Relaxed structures from a DFT study of Si on O's site in HfZrO4 (P-1)

They can include metastable forms and reference structures, such as a clean host or a free molecule. Learned potentials proposed many of the starting structures, and made any amorphous part.

A periodic cell (Hf12O47SiZr12, charge +1, net moment 1 μB), relaxed in HSE06:
72
Lattice="-6.0065 5.1987 -5.2178 -6.0416 -5.2094 -5.2139 -3.3502 0.0228 10.493" pbc="T T T"
O -8.447 -0.769 -6.995
Zr -10.214 0.223 -6.605
Hf -7.388 -2.411 -6.338
Hf -7.385 2.839 -6.332
O -9.1 1.769 -6.029
O -10.956 -1.285 -5.333
O -6.446 -3.873 -5.142
O -6.292 1.201 -5.114
O -11.39 1.28 -5.033
O -8.153 -1.717 -4.416
O -8.105 3.485 -4.404
Hf -9.85 -2.817 -4.117
Hf -9.824 2.42 -4.086
Zr -6.984 -0.247 -3.686
Zr -12.057 -0.197 -3.629
O -8.665 0.887 -3.376
O -5.033 4.05 -2.976
O -10.478 -1.342 -2.687
O -5.385 -1.308 -2.716
O -5.733 -3.823 -2.488
O -5.826 1.453 -2.484
O -10.965 1.349 -2.424
O -7.672 -0.872 -1.761
O -2.531 -0.826 -1.783
O -7.506 4.341 -1.827
O -12.773 -0.867 -1.717
Zr -9.387 0.22 -1.472
Zr -4.255 0.221 -1.514
Zr -14.489 0.238 -1.384
Hf -6.457 -2.382 -1.056
Hf -6.511 2.779 -0.989
O -8.169 -3.5 -0.762
O -3.122 1.789 -0.846
O -8.197 1.745 -0.745
O -4.9 -1.26 -0.096
O -10.033 -1.275 -0.049
O -10.468 1.308 0.17
O -5.387 1.258 0.152
O -12.449 -1.695 0.889
O -7.198 -1.746 0.86
O -7.191 3.466 0.878
Hf -8.918 -2.861 1.147
Si -13.354 -0.186 1.156
Hf -8.923 2.44 1.161
Zr -0.901 -0.178 1.465
Zr -6.034 -0.218 1.563
Zr -10.876 -0.136 1.636
O -7.773 0.85 1.842
O -2.61 0.888 1.814
O -7.768 -4.358 1.872
O -4.434 -1.336 2.535
O -9.587 3.885 2.542
O -9.474 -1.412 2.603
O -10.118 -3.865 2.745
O -10.009 1.389 2.795
O -4.899 1.364 2.759
O -6.681 -0.779 3.525
Zr -3.322 0.227 3.721
Zr -8.439 0.206 3.777
Hf -5.589 -2.386 4.195
Hf -5.542 2.818 4.16
O -7.417 -3.253 4.343
O -7.285 1.745 4.467
O -9.21 3.861 5.112
O -9.159 -1.268 5.195
O -3.997 -1.236 5.15
O -4.478 1.293 5.36
O -6.287 -1.858 6.171
Hf -8.131 -2.75 6.301
Hf -8.112 2.269 6.322
Zr -5.128 -0.203 6.788
O -6.907 0.818 7.027

A periodic cell (Hf12O47SiZr12), relaxed in HSE06:
72
Lattice="-6.0065 5.1987 -5.2178 -6.0416 -5.2094 -5.2139 -3.3502 0.0228 10.493" pbc="T T T"
O -8.44 -0.759 -7.012
Zr -10.235 0.177 -6.699
Hf -7.381 -2.399 -6.332
Hf -7.374 2.845 -6.302
O -9.107 1.759 -6.07
O -10.906 -1.26 -5.286
O -6.433 -3.872 -5.145
O -6.284 1.227 -5.096
O -11.39 1.288 -5.044
O -8.126 -1.727 -4.414
O -8.088 3.479 -4.397
Hf -9.82 -2.818 -4.105
Hf -4.783 2.286 -4.093
Hf -9.806 2.416 -4.111
Zr -6.955 -0.246 -3.667
Zr -12.019 -0.2 -3.644
O -8.659 0.88 -3.389
O -5.362 -1.358 -2.711
O -10.453 -1.341 -2.663
O -5.354 3.728 -2.642
O -5.847 1.285 -2.466
O -5.818 -3.822 -2.446
O -10.956 1.347 -2.418
O -12.771 -0.888 -1.752
O -7.669 -0.883 -1.76
O -2.52 -0.839 -1.794
O -7.61 4.357 -1.767
Zr -9.353 0.248 -1.476
Zr -4.245 0.21 -1.503
Zr -14.462 0.262 -1.412
Hf -6.46 -2.388 -1.04
Hf -6.442 2.813 -1.047
O -3.113 1.796 -0.855
O -8.153 1.754 -0.773
O -8.198 -3.46 -0.747
O -4.897 -1.255 -0.09
O -10.043 -1.25 -0.026
O -10.392 1.344 0.164
O -5.362 1.27 0.155
O -7.153 3.485 0.845
O -7.196 -1.725 0.886
O -12.504 -1.615 0.974
Si -13.221 -0.008 1.005
Hf -8.872 2.477 1.135
Hf -8.905 -2.856 1.169
Zr -0.802 -0.187 1.54
Zr -6.021 -0.199 1.566
Zr -10.827 -0.104 1.62
O -7.758 -4.369 1.839
O -2.593 0.887 1.818
O -7.761 0.877 1.857
O -4.45 -1.346 2.527
O -9.46 -1.391 2.619
O -9.573 3.89 2.553
O -10.117 -3.851 2.741
O -9.993 1.394 2.8
O -4.909 1.389 2.762
O -6.645 -0.717 3.546
Zr -3.317 0.237 3.719
Zr -8.405 0.244 3.804
O -7.493 -3.138 4.22
Hf -5.607 -2.38 4.189
Hf -5.535 2.828 4.172
O -7.279 1.786 4.508
O -9.146 -1.239 5.213
O -4.008 -1.217 5.159
O -9.171 3.88 5.162
O -4.493 1.321 5.381
O -6.304 -1.844 6.145
Hf -8.145 -2.758 6.28
Zr -5.13 -0.199 6.789
O -6.891 0.845 7.041

A periodic cell (Hf12O47SiZr12, charge -1, net moment 1 μB), relaxed in HSE06:
72
Lattice="-6.0065 5.1987 -5.2178 -6.0416 -5.2094 -5.2139 -3.3502 0.0228 10.493" pbc="T T T"
O -8.445 -0.763 -6.995
Zr -10.23 0.189 -6.724
Hf -7.386 -2.405 -6.346
Hf -7.362 2.821 -6.302
O -9.105 1.76 -6.056
O -10.913 -1.263 -5.297
O -6.461 -3.85 -5.138
O -11.392 1.283 -5.053
O -6.261 1.268 -5.091
O -8.119 -1.718 -4.401
O -8.096 3.484 -4.398
Hf -4.866 -2.677 -4.176
Hf -9.815 -2.812 -4.103
Hf -9.817 2.421 -4.119
Zr -12.023 -0.22 -3.65
Zr -6.964 -0.185 -3.679
O -8.667 0.894 -3.396
O -10.444 -1.338 -2.679
O -5.388 -1.307 -2.686
O -5.334 3.758 -2.657
O -5.829 1.321 -2.469
O -5.855 -3.792 -2.444
O -10.968 1.348 -2.428
O -12.761 -0.917 -1.761
O -7.671 -0.862 -1.761
O -2.518 -0.85 -1.782
O -7.602 4.35 -1.782
Zr -9.369 0.241 -1.478
Zr -4.245 0.213 -1.505
Zr -14.444 0.233 -1.381
Hf -6.441 2.816 -1.059
Hf -6.481 -2.375 -1.032
O -3.121 1.807 -0.864
O -8.186 -3.475 -0.753
O -8.164 1.753 -0.787
O -9.972 -1.269 -0.059
O -4.9 -1.253 -0.085
O -10.424 1.306 0.156
O -5.364 1.272 0.156
O -7.174 3.477 0.835
O -7.191 -1.745 0.893
O -12.194 -1.981 0.992
Si -13.223 0.249 1.053
Hf -8.895 2.439 1.123
Hf -8.907 -2.883 1.167
Zr -0.798 -0.181 1.522
Zr -10.897 -0.208 1.577
Zr -6.023 -0.198 1.569
O -7.763 0.863 1.83
O -2.598 0.883 1.811
O -7.752 -4.38 1.855
O -4.453 -1.348 2.529
O -9.575 3.856 2.549
O -9.462 -1.429 2.608
O -10.111 -3.882 2.749
O -10.018 1.355 2.78
O -4.901 1.37 2.762
O -6.67 -0.734 3.528
Zr -3.319 0.217 3.714
Zr -8.444 0.249 3.777
O -7.492 -3.166 4.25
Hf -5.628 -2.383 4.193
Hf -5.539 2.809 4.216
O -7.305 1.785 4.454
O -4.013 -1.262 5.152
O -9.197 -1.185 5.17
O -9.185 3.886 5.152
O -4.436 1.241 5.359
O -6.335 -1.796 6.125
Hf -8.011 2.363 6.382
Zr -5.13 -0.22 6.791
O -6.925 0.77 7.033

A periodic cell (Hf12O47SiZr12, charge -2), relaxed in HSE06:
72
Lattice="-6.0065 5.1987 -5.2178 -6.0416 -5.2094 -5.2139 -3.3502 0.0228 10.493" pbc="T T T"
O -8.453 -0.766 -6.972
Zr -10.249 0.171 -6.747
Hf -7.367 -2.392 -6.344
Hf -7.372 2.82 -6.297
O -9.107 1.753 -6.036
O -10.924 -1.269 -5.27
O -6.453 -3.832 -5.144
O -6.225 1.313 -5.079
O -11.405 1.283 -5.05
O -8.1 -1.707 -4.393
O -8.102 3.491 -4.394
Hf -9.79 -2.805 -4.105
Hf -9.814 2.413 -4.126
Zr -12.031 -0.222 -3.651
Zr -6.925 -0.152 -3.679
O -8.653 0.899 -3.394
O -10.429 -1.338 -2.682
O -5.373 -1.313 -2.693
O -5.416 3.693 -2.573
O -5.885 -3.785 -2.426
O -5.834 1.296 -2.442
O -10.961 1.352 -2.442
O -2.528 -0.853 -1.797
O -7.655 -0.846 -1.758
O -12.722 -0.88 -1.732
O -7.618 4.345 -1.745
Zr -9.372 0.236 -1.481
Zr -4.248 0.224 -1.513
Zr -14.433 0.252 -1.373
Hf -6.48 -2.368 -1.033
Hf -6.457 2.786 -1.019
O -3.111 1.814 -0.863
O -8.188 -3.451 -0.757
O -8.189 1.744 -0.769
O -9.941 -1.258 -0.076
O -4.901 -1.246 -0.084
O -10.468 1.291 0.146
O -5.355 1.272 0.166
O -7.189 -1.745 0.909
O -7.192 3.461 0.873
O -11.975 -2.15 1.012
Si -13.326 0.237 1.148
Hf -8.935 2.423 1.131
Hf -8.919 -2.866 1.168
Zr -0.77 -0.182 1.546
Zr -11.001 -0.244 1.569
Zr -6.026 -0.193 1.575
O -7.759 -4.383 1.842
O -7.761 0.872 1.832
O -2.583 0.89 1.817
O -4.46 -1.347 2.53
O -9.583 3.86 2.547
O -9.473 -1.401 2.604
O -10.097 -3.879 2.751
O -10.032 1.354 2.779
O -4.891 1.373 2.754
O -6.664 -0.699 3.538
Zr -3.304 0.209 3.714
Zr -8.45 0.284 3.778
O -7.499 -3.135 4.198
Hf -5.625 -2.376 4.178
Hf -5.497 2.798 4.203
O -7.299 1.851 4.436
O -4.012 -1.284 5.148
O -9.208 3.907 5.133
O -9.193 -1.153 5.159
O -4.389 1.196 5.332
O -6.336 -1.763 6.095
Hf -8.185 -2.652 6.297
Hf -7.918 2.489 6.375
Zr -5.134 -0.208 6.787
O -6.93 0.796 7.032

A periodic cell (Hf12O47SiZr12, charge +6), relaxed in DD-RSH-CAM:
72
Lattice="-6.0065 5.1987 -5.2178 -6.0416 -5.2094 -5.2139 -3.3502 0.0228 10.493" pbc="T T T"
O -8.547 -0.916 -7.084
Zr -10.29 0.182 -6.724
Hf -7.4 2.837 -6.326
Hf -7.412 -2.361 -6.197
O -9.045 1.668 -6.051
O -10.967 -1.24 -5.332
O -6.319 -3.901 -5.112
O -11.358 1.285 -5.119
O -6.189 1.342 -5.092
O -8.148 3.573 -4.535
O -8.148 -1.642 -4.414
Hf -9.795 2.424 -4.182
Hf -9.857 -2.774 -4.113
Hf -4.971 -2.807 -4.045
Zr -12.025 -0.083 -3.695
Zr -6.922 -0.133 -3.673
O -8.586 0.975 -3.346
O -10.573 -1.278 -2.656
O -5.375 -1.317 -2.704
O -5.363 3.907 -2.714
O -10.907 1.404 -2.568
O -5.808 -3.848 -2.49
O -5.79 1.393 -2.466
O -2.635 -1.008 -2.085
O -7.654 -0.841 -1.781
O -7.708 4.277 -1.808
Zr -9.32 0.207 -1.536
Zr -4.245 0.243 -1.525
O -12.695 -0.478 -1.436
Hf -11.482 -2.363 -1.027
Hf -6.447 -2.333 -1.044
Hf -6.488 2.821 -1.049
O -8.114 -3.483 -0.718
O -3.031 1.685 -0.744
O -8.364 1.799 -0.65
O -4.881 -1.212 -0.118
O -9.918 -1.285 0.03
Si -12.473 0.368 0.03
O -10.919 1.002 0.017
O -5.394 1.322 0.142
O -12.355 -1.219 0.738
O -7.124 -1.699 0.881
O -7.183 3.538 0.937
Hf -8.819 -2.764 1.101
Hf -8.815 2.494 1.212
Zr -0.966 -0.229 1.544
Zr -5.997 -0.125 1.537
O -12.87 0.948 1.618
O -7.769 -4.311 1.923
Zr -10.79 -0.263 1.858
O -7.73 0.902 1.932
O -2.579 0.981 1.897
O -4.429 -1.279 2.506
O -9.553 3.965 2.583
O -10.153 -3.8 2.739
O -9.417 -1.38 2.713
O -10 1.401 2.768
O -4.888 1.411 2.75
O -6.69 -0.818 3.624
Zr -8.718 -4.962 3.664
Zr -3.297 0.312 3.691
Hf -5.472 -2.335 3.95
Zr -8.329 0.319 3.87
O -7.217 1.935 4.497
O -7.25 -3.454 4.625
O -9.111 -1.221 5.25
O -9.151 4.024 5.162
O -4.359 -1.39 5.342
O -4.422 1.344 5.325
Hf -8.075 2.509 6.359
Zr -5.107 0.015 6.819
O -6.851 0.979 7.005

A periodic cell (Hf12O47SiZr12, charge +5, net moment 1 μB), relaxed in DD-RSH-CAM:
72
Lattice="-6.0065 5.1987 -5.2178 -6.0416 -5.2094 -5.2139 -3.3502 0.0228 10.493" pbc="T T T"
O -8.545 -0.907 -7.075
Zr -10.289 0.197 -6.725
Hf -7.399 2.844 -6.304
Hf -7.402 -2.375 -6.199
O -9.054 1.692 -6.051
O -10.964 -1.228 -5.328
O -6.294 -3.873 -5.115
O -11.359 1.293 -5.101
O -6.194 1.348 -5.085
O -8.12 3.553 -4.484
O -8.149 -1.639 -4.409
Hf -9.802 2.44 -4.154
Hf -9.849 -2.778 -4.102
Hf -4.862 -2.729 -4.071
Zr -12.019 -0.077 -3.675
Zr -6.929 -0.137 -3.673
O -8.61 0.963 -3.347
O -10.562 -1.28 -2.654
O -5.369 -1.281 -2.701
O -5.346 3.919 -2.717
O -5.76 -3.813 -2.492
O -10.924 1.421 -2.529
O -5.808 1.412 -2.464
O -2.592 -0.921 -1.963
O -7.662 -0.845 -1.786
O -7.674 4.3 -1.798
O -12.697 -0.526 -1.456
Zr -9.331 0.212 -1.529
Zr -4.248 0.265 -1.511
Hf -6.453 -2.337 -1.051
Hf -11.482 -2.383 -1.03
Hf -6.477 2.833 -1.048
O -8.128 -3.489 -0.726
O -3.041 1.713 -0.733
O -8.34 1.786 -0.652
O -4.889 -1.215 -0.11
O -9.926 -1.296 0.021
Si -12.491 0.328 0.008
O -10.932 0.986 0.02
O -5.39 1.323 0.146
O -12.356 -1.255 0.727
O -7.15 -1.704 0.863
O -7.162 3.531 0.95
Hf -8.85 -2.788 1.098
Hf -8.798 2.5 1.205
Zr -0.939 -0.19 1.541
Zr -6.008 -0.149 1.536
O -12.877 0.897 1.594
O -7.777 -4.323 1.912
Zr -10.807 -0.261 1.858
O -7.733 0.907 1.926
O -2.577 0.969 1.891
O -4.438 -1.28 2.512
O -9.587 3.942 2.555
O -10.175 -3.811 2.728
O -9.427 -1.386 2.701
O -10.002 1.392 2.776
O -4.885 1.401 2.754
O -6.706 -0.818 3.548
Zr -8.755 -4.949 3.646
Zr -3.309 0.273 3.711
Zr -8.34 0.316 3.865
Hf -5.51 -2.311 4.027
O -7.22 1.911 4.502
O -7.276 -3.524 4.571
O -4.195 -1.33 5.237
O -9.129 -1.203 5.234
O -9.149 4.036 5.152
O -4.446 1.323 5.338
Hf -8.072 2.506 6.367
Zr -5.18 -0.092 6.771
O -6.854 1.008 7.04

A periodic cell (Hf12O47SiZr12, charge +4), relaxed in DD-RSH-CAM:
72
Lattice="-6.0065 5.1987 -5.2178 -6.0416 -5.2094 -5.2139 -3.3502 0.0228 10.493" pbc="T T T"
O -8.579 -0.85 -7.114
Zr -10.354 0.042 -6.709
O -9.095 1.905 -6.528
Hf -7.46 -2.409 -6.342
Hf -7.19 2.982 -6.178
O -10.977 -1.315 -5.309
O -6.27 1.287 -5.168
O -6.378 -3.933 -5.145
O -11.26 1.247 -5.127
O -8.136 -1.729 -4.461
O -8.114 3.441 -4.421
Hf -4.999 -2.752 -4.214
Hf -9.845 -2.834 -4.117
Hf -9.879 2.453 -4.074
Zr -12.056 -0.242 -3.675
Zr -6.992 -0.184 -3.699
O -8.685 0.888 -3.476
O -10.503 -1.362 -2.73
O -5.412 -1.351 -2.724
O -5.325 3.85 -2.687
O -5.737 -3.911 -2.571
O -5.808 1.332 -2.515
O -10.946 1.355 -2.479
O -12.761 -0.872 -1.767
O -7.688 -0.899 -1.833
O -7.676 4.278 -1.813
O -2.399 -0.726 -1.695
Zr -14.444 0.241 -1.471
Zr -9.378 0.173 -1.533
Zr -4.236 0.187 -1.515
Hf -6.468 -2.381 -1.078
Hf -6.489 2.761 -1.077
O -8.216 1.707 -0.779
O -3.139 1.779 -0.845
O -8.117 -3.556 -0.744
O -10.006 -1.354 -0.141
O -4.895 -1.283 -0.104
O -10.517 1.179 0.112
O -5.399 1.238 0.146
O -12.352 -1.77 0.836
O -7.199 -1.699 0.795
O -7.24 3.493 0.8
Hf -8.875 -2.848 1.091
Hf -8.921 2.424 1.062
Zr -11.053 -0.438 1.444
Zr -6.06 -0.191 1.549
Zr -0.946 -0.22 1.571
O -7.68 -4.26 1.922
O -7.864 0.866 1.908
O -2.622 0.887 1.854
Si -12.024 1.82 2.362
O -4.515 -1.353 2.526
O -9.579 -1.34 2.528
O -10.378 1.549 2.624
O -9.486 3.899 2.6
O -10.043 -3.844 2.739
O -4.938 1.315 2.755
O -6.769 -0.908 3.582
Zr -3.358 0.213 3.738
Zr -8.403 0.186 3.773
Hf -5.577 2.778 4.125
Hf -5.562 -2.494 4.153
O -7.305 1.732 4.47
O -7.303 -3.464 4.631
O -9.195 -1.255 5.154
O -4.159 -1.314 5.195
O -9.059 4.015 5.256
O -4.418 1.251 5.364
Hf -8.023 2.352 6.373
O -6.249 -2.076 6.598
Zr -5.065 -0.125 6.876
O -6.866 0.782 7.026

A periodic cell (Hf12O47SiZr12, charge +3, net moment 1 μB), relaxed in DD-RSH-CAM:
72
Lattice="-6.0065 5.1987 -5.2178 -6.0416 -5.2094 -5.2139 -3.3502 0.0228 10.493" pbc="T T T"
O -8.513 -0.817 -7.079
Zr -10.22 0.22 -6.563
Hf -7.409 -2.406 -6.318
Hf -7.346 2.834 -6.299
O -9.039 1.736 -6.021
O -10.972 -1.276 -5.34
O -6.398 -3.889 -5.128
O -6.256 1.229 -5.1
O -11.348 1.284 -5.034
O -8.18 -1.678 -4.459
O -8.057 3.5 -4.433
Hf -9.869 -2.799 -4.12
Hf -9.813 2.424 -4.082
Zr -7.004 -0.246 -3.676
Zr -12.066 -0.193 -3.638
O -8.641 0.921 -3.348
O -5.066 4.054 -2.953
O -10.503 -1.333 -2.696
O -5.402 -1.301 -2.727
O -5.617 -3.839 -2.498
O -5.8 1.435 -2.465
O -10.942 1.358 -2.428
O -7.701 -0.903 -1.799
O -2.511 -0.86 -1.785
O -7.534 4.33 -1.824
O -12.788 -0.846 -1.737
Zr -9.388 0.218 -1.482
Zr -4.233 0.204 -1.489
Hf -6.457 -2.371 -1.064
Hf -6.541 2.759 -0.969
O -8.15 -3.516 -0.76
O -3.092 1.749 -0.803
O -8.21 1.717 -0.715
O -4.895 -1.269 -0.099
O -10.077 -1.288 -0.042
O -10.497 1.267 0.189
O -5.379 1.265 0.159
O -7.209 -1.709 0.809
O -12.471 -1.568 0.836
O -7.209 3.476 0.872
Hf -8.909 -2.833 1.098
Si -13.568 -0.356 1.104
Hf -8.925 2.42 1.166
Zr -1.019 -0.148 1.522
Zr -10.888 -0.187 1.638
Zr -6.039 -0.215 1.559
O -7.76 -4.323 1.847
O -7.756 0.879 1.88
O -2.624 0.935 1.858
O -4.431 -1.322 2.528
O -9.514 -1.356 2.567
O -9.581 3.872 2.578
O -10.094 -3.835 2.734
O -10.04 1.35 2.789
O -4.901 1.366 2.763
O -6.704 -0.824 3.487
Zr -8.499 -4.9 3.716
Zr -8.411 0.208 3.762
Zr -3.351 0.23 3.756
Hf -5.55 2.816 4.12
Hf -5.582 -2.386 4.187
O -7.387 -3.307 4.372
O -7.253 1.714 4.518
O -9.168 -1.264 5.179
O -4.009 -1.254 5.166
O -9.009 3.954 5.202
O -4.467 1.289 5.356
O -6.299 -1.831 6.15
Hf -8.128 -2.708 6.277
Hf -8.087 2.197 6.36
Zr -5.122 -0.221 6.797
O -6.851 0.84 7.08

A periodic cell (Hf12O47SiZr12, charge +2), relaxed in DD-RSH-CAM:
72
Lattice="-6.0065 5.1987 -5.2178 -6.0416 -5.2094 -5.2139 -3.3502 0.0228 10.493" pbc="T T T"
O -11.09 -1.139 -8.193
O -8.48 -0.836 -7.032
Zr -10.195 0.2 -6.56
Hf -7.395 -2.427 -6.326
Hf -7.391 2.838 -6.332
O -9.058 1.712 -5.988
O -10.973 -1.294 -5.329
O -6.448 -3.867 -5.137
O -6.253 1.205 -5.098
O -11.368 1.275 -5.028
O -8.176 -1.682 -4.443
O -8.126 3.514 -4.44
Hf -9.848 -2.818 -4.114
Hf -9.824 2.418 -4.079
Zr -6.997 -0.245 -3.684
Zr -12.076 -0.198 -3.624
O -8.643 0.917 -3.339
O -10.497 -1.339 -2.686
O -5.404 -1.298 -2.736
O -5.604 -3.842 -2.506
O -5.802 1.466 -2.476
O -10.944 1.349 -2.417
O -7.514 4.315 -1.852
O -7.691 -0.904 -1.787
O -2.552 -0.86 -1.82
O -12.789 -0.874 -1.733
Zr -9.381 0.215 -1.476
Zr -4.248 0.225 -1.513
Zr -14.504 0.241 -1.404
Hf -6.446 -2.383 -1.067
Hf -6.535 2.766 -0.969
O -3.101 1.747 -0.8
O -8.135 -3.533 -0.745
O -8.205 1.713 -0.711
O -4.907 -1.268 -0.113
O -10.05 -1.291 -0.034
O -10.496 1.27 0.196
O -5.382 1.259 0.161
O -7.203 -1.722 0.821
O -12.465 -1.5 0.826
O -7.221 3.484 0.865
Hf -8.893 -2.863 1.128
Si -13.465 -0.192 1.211
Hf -8.936 2.427 1.163
Zr -0.949 -0.181 1.461
Zr -6.04 -0.217 1.555
Zr -10.872 -0.19 1.657
O -7.757 -4.339 1.888
O -7.757 0.883 1.882
O -2.591 0.921 1.851
O -4.446 -1.326 2.522
O -9.611 3.871 2.537
O -9.49 -1.377 2.585
O -10.092 -3.857 2.746
O -10.029 1.346 2.798
O -4.883 1.364 2.766
O -6.703 -0.809 3.489
Zr -3.316 0.222 3.728
Zr -8.41 0.217 3.781
Hf -5.527 2.822 4.134
Hf -5.588 -2.38 4.185
O -7.392 -3.295 4.363
O -7.243 1.734 4.516
O -4.005 -1.25 5.141
O -9.206 3.856 5.111
O -9.169 -1.269 5.176
O -4.456 1.296 5.359
O -6.309 -1.799 6.125
Hf -8.13 -2.721 6.263
Hf -8.105 2.267 6.323
Zr -5.132 -0.2 6.783
O -6.857 0.896 7.069

A periodic cell (Hf12O47SiZr12, charge +1, net moment 1 μB), relaxed in DD-RSH-CAM:
72
Lattice="-6.0065 5.1987 -5.2178 -6.0416 -5.2094 -5.2139 -3.3502 0.0228 10.493" pbc="T T T"
O -8.462 -0.792 -7.019
Zr -10.21 0.223 -6.61
Hf -7.393 -2.41 -6.34
Hf -7.39 2.836 -6.333
O -9.082 1.74 -6.004
O -10.963 -1.284 -5.342
O -6.439 -3.863 -5.137
O -6.277 1.199 -5.105
O -11.375 1.28 -5.026
O -8.169 -1.693 -4.439
O -8.118 3.51 -4.428
Hf -9.845 -2.816 -4.113
Hf -9.818 2.422 -4.086
Zr -6.993 -0.246 -3.687
Zr -12.065 -0.195 -3.625
O -8.649 0.911 -3.353
O -5.04 4.053 -2.99
O -10.495 -1.339 -2.691
O -5.404 -1.3 -2.724
O -5.72 -3.817 -2.478
O -5.81 1.45 -2.471
O -10.949 1.348 -2.414
O -7.693 -0.897 -1.787
O -2.546 -0.853 -1.805
O -7.512 4.319 -1.849
O -12.788 -0.89 -1.733
Zr -9.379 0.223 -1.473
Zr -4.248 0.221 -1.511
Zr -14.486 0.239 -1.387
Hf -6.465 -2.381 -1.055
Hf -6.512 2.778 -0.986
O -3.107 1.764 -0.818
O -8.156 -3.523 -0.738
O -8.178 1.721 -0.722
O -10.05 -1.269 -0.053
O -4.913 -1.264 -0.105
O -10.453 1.314 0.179
O -5.375 1.262 0.165
O -7.213 -1.723 0.838
O -12.465 -1.693 0.875
O -7.206 3.494 0.855
Hf -8.912 -2.861 1.151
Si -13.353 -0.204 1.156
Hf -8.915 2.443 1.16
Zr -0.906 -0.175 1.462
Zr -6.042 -0.218 1.561
Zr -10.883 -0.131 1.631
O -2.593 0.911 1.838
O -7.753 -4.335 1.895
O -7.756 0.876 1.865
O -4.446 -1.332 2.524
O -9.605 3.879 2.533
O -9.489 -1.408 2.596
O -10.106 -3.87 2.752
O -9.998 1.38 2.798
O -4.882 1.362 2.77
O -6.697 -0.801 3.497
Zr -3.312 0.227 3.721
Zr -8.432 0.204 3.773
Hf -5.594 -2.381 4.196
Hf -5.545 2.814 4.162
O -7.411 -3.267 4.362
O -7.27 1.717 4.491
O -4.006 -1.236 5.14
O -9.219 3.859 5.107
O -9.172 -1.27 5.187
O -4.463 1.296 5.369
O -6.301 -1.825 6.145
Hf -8.135 -2.741 6.3
Hf -8.104 2.258 6.328
Zr -5.132 -0.201 6.788
O -6.89 0.839 7.057

A periodic cell (Hf12O47SiZr12), relaxed in DD-RSH-CAM:
72
Lattice="-6.0065 5.1987 -5.2178 -6.0416 -5.2094 -5.2139 -3.3502 0.0228 10.493" pbc="T T T"
O -8.455 -0.779 -7.035
Zr -10.228 0.17 -6.687
Hf -7.382 -2.397 -6.332
Hf -7.375 2.845 -6.3
O -9.094 1.738 -6.051
O -10.917 -1.264 -5.294
O -6.427 -3.863 -5.136
O -6.269 1.227 -5.087
O -11.381 1.292 -5.032
O -8.139 -1.704 -4.435
O -8.103 3.498 -4.42
Hf -9.814 -2.816 -4.104
Hf -4.777 2.282 -4.088
Hf -9.805 2.416 -4.109
Zr -6.961 -0.246 -3.668
Zr -12.022 -0.2 -3.644
O -8.644 0.902 -3.364
O -5.378 -1.355 -2.72
O -10.469 -1.337 -2.669
O -5.373 3.726 -2.651
O -5.831 1.278 -2.458
O -5.801 -3.829 -2.435
O -10.944 1.344 -2.405
O -12.786 -0.911 -1.772
O -7.686 -0.903 -1.782
O -2.533 -0.862 -1.815
O -7.626 4.336 -1.792
Zr -4.238 0.21 -1.499
Zr -9.347 0.251 -1.473
Zr -14.455 0.262 -1.409
Hf -6.465 -2.39 -1.043
Hf -6.445 2.813 -1.05
O -8.136 1.734 -0.753
O -3.098 1.774 -0.832
O -8.186 -3.483 -0.724
O -4.909 -1.258 -0.101
O -10.061 -1.246 -0.032
O -10.379 1.346 0.174
O -5.349 1.273 0.164
O -7.17 3.512 0.82
O -7.208 -1.705 0.864
O -12.515 -1.606 0.96
Si -13.208 -0.008 1.002
Hf -8.867 2.474 1.134
Hf -8.901 -2.852 1.172
Zr -0.811 -0.186 1.538
Zr -6.028 -0.196 1.562
Zr -10.814 -0.106 1.619
O -2.579 0.908 1.84
O -7.744 -4.35 1.861
O -7.742 0.904 1.878
O -4.465 -1.34 2.515
O -9.589 3.886 2.544
O -9.468 -1.391 2.614
O -10.102 -3.858 2.749
O -9.988 1.386 2.805
O -4.893 1.387 2.772
O -6.659 -0.733 3.521
Zr -3.311 0.237 3.718
Zr -8.404 0.243 3.796
O -7.492 -3.143 4.236
Hf -5.611 -2.373 4.186
Hf -5.539 2.825 4.173
O -7.269 1.762 4.528
O -9.156 -1.236 5.208
O -4.018 -1.216 5.152
O -9.181 3.881 5.159
O -4.479 1.324 5.39
O -6.317 -1.818 6.121
Hf -8.152 -2.747 6.274
Zr -5.133 -0.198 6.789
O -6.877 0.863 7.068
